Relaxed structures: Mg4OsN4

In Mg4OsN4, every Mg atom was replaced by Co, Cu or Zn. Each began in the structure of Mg4OsN4, and the atoms and the lattice relaxed within its symmetry.

Co4OsN4 (P-43m), held on the lattice of Mg4OsN4, spin-polarized, relaxed in PBEsol (Quantum ESPRESSO):
{"group": "P-43m", "cell": {"a": 4.814}, "sites": [["Co", "1a", 0, 0, 0], ["Co", "3d", 0, 0, 0.5], ["N", "4e", 0.2649, 0.2649, 0.2649], ["Os", "1b", 0.5, 0.5, 0.5]]}
